Relaxed structures: amorphous Sn65Al30In5 oxide

A learned potential made each cell by melting and quenching, and DFT then relaxed it at 0 K.

A cell of the glass, with its volume free (Al11InO64Sn23), relaxed in r2SCAN+rVV10:
99
Lattice="10.7067 0 0 0 10.7067 0 0 0 10.7067" pbc="T T T"
Sn 6.267 1.352 0.114
O 1.259 3.554 0.118
O 4.512 0.358 0.462
O 2.702 5.654 0.537
O 5.75 7.824 0.821
O 1.942 0.87 0.987
O 6.941 5.072 0.991
O 6.841 10.25 0.981
In 8.717 3.851 1.242
O 8.798 8.152 1.19
Al 8.647 9.983 1.202
O 0.999 7.279 1.292
O 3.383 8.95 1.307
O 10.048 2.106 1.61
O 3.435 3.161 1.658
O 10.229 5.203 1.759
O 10.536 9.921 1.842
O 6.327 2.105 1.952
Sn 2.902 7.133 2.038
Al 10.381 8.177 1.989
Sn 5.067 9.813 2.001
Sn 6.476 6.642 2.236
Al 2.86 1.599 2.342
O 4.625 5.86 2.578
O 8.474 0.173 2.824
Al 3.653 4.394 2.918
Sn 10.404 0.757 3.15
O 4.082 0.595 3.164
O 8.224 3.412 3.269
O 2.271 5.474 3.255
O 5.782 8.463 3.312
Sn 0.334 5.557 3.491
O 1.549 1.451 3.586
Sn 7.304 1.625 3.582
O 7.835 6.522 3.593
O 0.042 7.576 3.656
O 2.828 8.183 3.843
O 3.599 3.064 4.088
O 0.303 3.616 4.172
O 6.117 0.252 4.476
Al 4.6 1.503 4.737
O 10.702 10.12 4.705
O 9.252 1.575 4.917
Sn 9.13 3.646 5.011
Sn 1.314 8.564 4.996
O 6.077 2.541 5.091
O 9.852 5.633 5.145
Sn 6.418 9.12 5.093
Sn 1.905 2.756 5.201
O 8.281 8.706 5.546
O 7.482 4.727 5.623
Sn 8.038 6.684 5.612
O 3.417 1.556 6.1
O 6.09 7.292 6.114
O 1.75 4.565 6.18
Al 6.106 3.874 6.263
O 4.6 4.604 6.347
Sn 10.324 0.292 6.482
O 0.683 7.325 6.523
O 5.091 9.628 6.547
O 1.64 9.744 6.65
O 0.981 1.733 6.711
O 9.667 3.706 6.94
Sn 0.088 5.426 7.076
O 3.302 7.053 7.215
Al 4.782 7.891 7.175
O 8.652 0.93 7.542
O 9.005 6.415 7.456
Sn 3.205 5.079 7.598
Al 2.539 1.444 7.794
O 6.79 3.627 7.945
O 9.994 9.627 7.949
Sn 1.039 8.506 8.162
Al 5.266 10.336 8.184
Sn 8.564 2.768 8.377
O 2.873 3.115 8.452
O 3.801 0.42 8.591
O 1.361 5.475 8.642
O 5.138 8.642 8.783
Al 8.507 10.326 8.877
O 6.664 0.371 8.993
O 1.423 0.663 9.173
O 10.255 2.718 9.216
O 4.368 5.178 9.329
O 6.842 6.382 9.313
O 7.809 8.711 9.307
Sn 8.812 6.955 9.394
O 2.398 8.619 9.534
O 10.697 7.468 9.573
Sn 6.225 4.511 9.808
Al 6.264 7.981 9.896
O 9.43 5.173 10.069
O 5.084 2.895 10.233
O 7.674 2.882 10.276
Sn 2.837 10.329 10.322
O 9.186 0.207 10.42
Sn 3.214 3.757 10.412
Sn 0.306 1.63 10.61
Sn 0.702 5.618 10.672

A cell of the glass, with its volume free (Al10In2O62Sn22), relaxed in r2SCAN+rVV10:
96
Lattice="10.4672 0 0 0 10.4672 0 0 0 10.4672" pbc="T T T"
Sn 7.106 6.485 0.123
Al 3.698 6.59 0.327
O 6.068 0.043 0.422
O 8.737 5.294 0.406
Sn 0.293 5.518 0.527
Sn 4.125 0.839 0.618
O 2.311 1.95 0.603
O 2.502 7.962 0.641
O 10.324 3.394 0.71
Al 7.519 0.935 0.753
O 6.269 4.786 1.18
O 2.404 5.429 1.195
O 9.893 8.733 1.244
Sn 1.43 9.393 1.606
O 4.962 2.318 1.71
Sn 8.444 3.696 1.715
O 7.44 7.265 2.025
Sn 1.063 2.544 2.065
O 4.58 6.902 2.081
O 3.352 10.073 2.074
O 7.917 1.748 2.243
O 10.397 6.108 2.396
O 0.717 0.669 2.557
Sn 9.276 7.773 2.895
O 6.058 10.018 2.975
Sn 2.783 5.708 3.149
Sn 6.198 5.959 3.072
O 2.45 3.429 3.221
O 10.022 3.413 3.165
O 7.855 4.83 3.273
O 0.744 8.653 3.319
Sn 4.565 8.739 3.332
Sn 4.416 2.843 3.504
O 8.773 9.621 3.597
O 4.596 4.836 3.714
O 2.901 7.567 3.9
Sn 7.387 0.647 3.96
O 6.086 2.258 4.43
Sn 0.088 10.348 4.361
Sn 9.85 4.897 4.48
O 5.971 7.402 4.496
O 1.385 5.663 4.604
O 9.279 6.818 4.708
O 9.161 1.354 4.837
O 4.029 9.902 4.844
O 3.777 2.506 5.398
Al 1.642 7.311 5.414
O 1.361 0.9 5.577
O 8.319 3.962 5.597
O 0.436 8.804 5.716
O 6.944 0.498 5.942
O 0.246 3.531 5.883
O 7.97 8.673 6.042
Sn 2.012 2.774 6.228
Al 6.686 7.406 6.227
Al 9.252 2.527 6.267
O 3.248 7.224 6.342
Sn 5.44 1.745 6.385
Al 9.483 7.67 6.431
O 5.755 5.795 6.618
Sn 3.885 9.216 6.632
O 0.528 6.659 6.832
Al 8.093 10.103 7.03
O 8.135 6.517 7.051
O 2.839 4.331 7.315
Sn 7.426 4.65 7.275
O 4.345 0.515 7.402
O 9.329 0.991 7.353
O 5.575 8.359 7.432
In 0.801 0.089 7.511
O 5.952 3.218 7.601
Sn 4.071 5.857 7.646
O 9.575 9.065 7.85
O 2.245 9.167 7.761
O 8.651 3.149 7.95
O 1.627 1.966 8.013
O 7.128 0.22 8.422
Al 1.115 6.307 8.409
Al 8.348 1.636 8.857
O 2.787 6.928 8.941
O 6.768 5.155 9.106
O 1.07 4.783 9.284
Sn 5.91 9.236 9.309
In 2.522 3.269 9.37
Al 2.497 8.751 9.471
O 4.419 2.212 9.575
O 0.098 7.108 9.64
O 4.135 4.973 9.653
O 7.692 8.222 9.739
O 3.959 9.755 9.71
Sn 9.59 8.985 9.818
Sn 5.715 3.65 9.957
O 1.088 9.805 9.993
O 5.279 7.363 10.098
O 8.932 0.499 10.208
O 7.408 2.501 10.28

A cell of the glass, with its volume free (Al10In2O62Sn22), relaxed in r2SCAN+rVV10:
96
Lattice="10.5479 0 0 0 10.5479 0 0 0 10.5479" pbc="T T T"
O 6.41 1.508 0.241
Sn 4.596 4.342 0.202
O 1.861 7.425 0.547
Sn 5.373 7.794 0.458
Sn 4.521 0.776 0.636
O 9.192 1.011 0.72
O 3.664 2.579 0.705
O 3.941 9.383 0.669
O 8.896 3.794 0.76
Sn 1.616 5.456 0.771
O 7.068 7.095 1.04
In 10.36 8.028 1.13
Sn 0.044 2.307 1.249
O 1.377 3.676 1.631
O 5.957 4.634 1.675
Al 2.756 8.525 1.771
Sn 7.604 0.909 1.891
Al 7.612 4.035 1.978
O 3.399 4.854 1.954
O 4.152 7.306 1.975
O 1.112 9.221 2.205
O 1.579 1.294 2.304
O 0.364 6.079 2.268
O 6.356 9.945 2.271
O 4.579 1.313 2.597
Al 7.641 6.905 2.645
O 8.893 8.137 2.673
Sn 2.99 2.831 2.767
O 7.249 2.59 2.994
O 9.838 2.947 2.977
O 8.323 5.306 2.981
Sn 4.632 5.789 3.27
O 3.257 9.503 3.287
O 8.918 0.458 3.441
Sn 10.213 4.837 3.7
O 6.23 6.916 3.731
Sn 5.027 10.276 3.786
Al 9.093 9.306 3.911
Sn 1.55 10.482 3.86
O 4.662 3.974 4.177
Al 9.414 1.992 4.397
O 1.651 4.125 4.365
O 2.985 1.718 4.532
O 3.341 6.72 4.568
O 0.06 9.161 4.75
O 0.412 1.287 4.953
In 6.256 2.917 4.993
O 7.707 9.128 4.952
O 5.943 0.845 5.156
O 9.516 3.68 5.248
O 4.968 8.823 5.21
O 0.061 6.125 5.308
O 7.943 6.282 5.622
Sn 2.012 5.794 5.663
Sn 6.491 7.547 5.699
O 8.263 1.819 5.79
O 2.271 9.91 5.804
Sn 1.728 2.538 5.869
Al 3.437 8.505 6.08
Sn 7.529 0.047 6.323
Al 9.329 6.175 6.604
O 5.12 6.43 6.706
O 2.034 7.53 6.714
Sn 0.524 9.031 6.718
Al 9.083 3.147 6.941
O 6.79 3.639 6.959
O 2.208 4.319 6.963
O 9.387 10.306 7.198
O 6.837 8.884 7.344
O 0.249 2.528 7.372
O 9.744 7.685 7.458
O 2.696 1.877 7.586
O 3.985 9.319 7.594
O 9.366 4.767 7.673
O 6.42 0.715 7.883
Al 2.916 0.177 8.057
Sn 5.937 5.29 8.103
O 1.23 10.137 8.321
O 7.569 6.447 8.412
Al 5.477 9.821 8.411
O 8.647 2.189 8.538
Sn 1.641 3.397 8.745
Sn 10.038 0.683 8.925
Sn 6.657 2.418 8.877
O 4.916 3.526 8.869
Sn 8.259 8.209 8.946
O 4.268 0.488 9.234
O 7.097 4.279 9.584
Sn 8.955 5.05 9.673
O 6.349 9.009 9.75
O 0.387 4.685 9.792
O 2.803 4.673 9.827
O 4.985 6.174 9.811
O 0.821 1.867 9.934
O 9.419 9.524 9.862
O 9.364 6.935 10.217

A cell of the glass, with its volume free (Al11InO64Sn23), relaxed in r2SCAN+rVV10:
99
Lattice="10.5733 0 0 0 10.5733 0 0 0 10.5733" pbc="T T T"
Sn 9.013 6.859 0.215
O 1.93 3.462 0.372
O 2.626 5.871 0.453
O 1.607 0.714 0.703
Sn 8.857 3.562 0.736
Sn 3.533 7.65 0.662
Sn 0.873 9.357 0.688
O 6.008 1.762 0.87
O 10.159 5.085 1.023
Sn 3.061 1.949 1.24
O 9.818 1.97 1.255
Al 5.827 3.577 1.294
Al 1.327 4.913 1.301
Al 5.663 0.143 1.574
O 5.192 7.943 1.713
Al 6.489 6.623 1.864
O 8.286 6.902 2.047
O 2.103 8.275 1.992
O 3.973 0.346 2.106
O 5.469 5.215 2.088
O 10.282 9.668 2.234
O 7.543 3.618 2.307
O 4.318 3.107 2.373
O 1.901 4.857 2.977
O 6.214 9.937 3.046
O 2.123 1.903 3.265
Sn 3.93 4.869 3.35
Al 9.57 0.006 3.492
O 8.181 1.23 3.645
O 0.065 6.826 3.616
O 3.722 6.87 3.626
O 6.591 6.982 3.689
O 10.335 3.257 3.791
Sn 5.156 8.327 3.846
Sn 1.877 7.811 3.959
Sn 3.438 0.662 4.106
Sn 8.329 3.225 4.066
Sn 8.627 7.326 4.066
O 3.426 9.264 4.368
O 8.602 9.353 4.377
O 8.918 5.214 4.564
O 5.179 1.302 4.726
Al 0.997 2.162 4.658
Sn 0.409 5.076 4.68
Sn 6.949 0.09 4.833
O 10.482 0.775 4.811
O 0.758 8.823 5.146
O 6.968 4 5.302
O 4.262 4.61 5.294
O 1.956 6.224 5.361
O 6.099 8.999 5.548
O 2.237 1.085 5.729
O 1.118 3.521 5.878
O 7.992 7.035 5.975
In 5.495 2.864 6.176
O 7.143 1.336 6.335
Al 8.147 5.211 6.336
Sn 0.404 10.165 6.46
O 10.231 5.601 6.734
Sn 3.416 5.885 6.677
O 4.631 7.5 6.782
Al 6.506 7.632 6.795
O 8.868 3.446 6.899
O 3.817 2.911 7.305
O 9.486 0.594 7.403
O 6.742 5.716 7.492
O 10.068 8.598 7.621
Al 8.12 1.961 7.682
Sn 0.141 3.775 7.703
O 1.989 10.063 7.749
Sn 2.946 1.281 7.783
O 2.231 7.289 7.783
O 4.594 10.549 7.958
O 6.959 8.626 8.202
Sn 3.549 8.768 8.24
O 6.4 2.864 8.286
Sn 0.327 6.849 8.296
O 1.182 2.099 8.385
O 4.066 5.242 8.421
O 1.442 4.941 8.714
Sn 8.725 9.685 8.716
O 7.646 0.816 9.044
O 9.228 5.984 9.041
Sn 6.007 4.821 9.098
O 9.543 3.01 9.347
Sn 5.692 1.143 9.445
O 4.722 7.716 9.543
Al 3.007 4.577 9.745
O 3.726 1.563 9.842
O 10.306 10.316 9.844
Al 6.415 8.327 9.928
Sn 0.253 1.628 10.139
O 2.605 9.011 10.123
O 4.648 4.051 10.432
O 0.286 7.599 10.367
O 8.19 8.688 10.399
O 7.138 4.075 10.569
O 6.756 6.602 10.564
O 5.802 9.938 10.567

A cell of the glass, with its volume free (Al10In2O62Sn22), relaxed in r2SCAN+rVV10:
96
Lattice="10.4381 0 0 0 10.4381 0 0 0 10.4381" pbc="T T T"
In 6.469 4.947 0.013
O 0.481 6.964 0.01
Al 1.71 10.21 0.032
Sn 7.386 7.885 0.112
O 10.421 9.537 0.17
O 8.436 6.063 0.429
In 4.168 7.4 0.549
O 5.329 9.197 0.533
O 9.835 4.093 0.659
O 2.457 8.734 0.822
O 2.047 3.041 0.892
O 8.878 1.312 0.982
O 4.838 3.997 1.041
O 6.032 1.278 1.065
Sn 0.164 2.406 1.226
O 2.714 5.968 1.152
O 6.142 6.564 1.334
O 7.411 3.777 1.672
Sn 1.368 7.346 1.786
O 7.725 9.13 1.79
O 1.103 0.696 1.934
Sn 3.131 4.248 2.042
Sn 9.54 10.085 1.97
Sn 8.919 4.949 2.337
Sn 5.898 10.046 2.323
Sn 5.822 2.892 2.489
O 0.077 6.067 2.843
O 4.568 7.481 2.765
O 0.09 8.636 2.799
O 3.904 10.09 2.764
O 3.852 2.442 2.968
O 9.911 3.189 3.073
Al 5.899 6.287 3.12
Sn 2.563 0.977 3.388
O 7.71 6.111 3.493
O 6.544 1.315 3.569
O 5.484 4.553 3.671
O 2.62 4.854 3.798
O 2.089 7.491 3.761
O 9.578 0.657 3.992
Sn 3.784 8.514 4.249
O 5.86 9.325 4.271
O 1.567 2.358 4.504
Sn 0.186 7.413 4.483
Al 10.196 2.298 4.707
O 8.729 8.378 4.807
O 5.64 6.678 4.907
O 2.474 10.125 4.914
Al 2.512 3.746 5.095
Sn 6.303 0.529 5.392
Al 5.242 4.946 5.502
Sn 7.605 6.793 5.493
O 9.586 6.114 5.606
Sn 9.678 9.975 5.707
O 4.126 3.481 5.791
O 9.453 3.479 5.859
O 0.66 8.61 6.053
O 4.541 0.634 6.218
O 3.664 8.269 6.244
O 6.924 4.966 6.291
O 0.095 1.22 6.405
O 6.457 2.332 6.436
O 1.617 4.566 6.379
O 7.797 10.353 6.49
Al 10.343 4.957 6.667
O 4.34 5.692 6.934
O 6.791 8.007 7.002
Sn 2.89 10.022 7.009
Sn 7.901 3.43 7.273
Sn 4.58 2.315 7.427
O 2.684 1.517 7.736
Sn 4.902 7.491 7.725
Al 7.878 9.177 7.938
O 9.63 9.798 7.919
O 9.167 4.784 8.023
O 0.689 6.39 7.952
Sn 2.666 5.234 8.091
Al 10.269 1.049 8.181
O 8.736 1.887 8.449
O 4.375 9.352 8.427
O 1.689 9.555 8.63
O 3.739 3.568 8.8
O 5.549 1.257 8.888
O 8.654 7.744 8.873
Sn 0.206 8.238 8.855
O 3.369 6.86 9.022
O 6.918 3.46 9.138
O 1.3 4.082 9.065
O 5.997 6.885 9.37
Al 2.379 2.435 9.507
O 7.335 9.862 9.486
Sn 10.169 5.331 9.629
O 0.766 1.481 9.677
Al 4.676 0.001 9.797
Sn 7.338 1.499 9.899
O 3.175 0.82 10.272
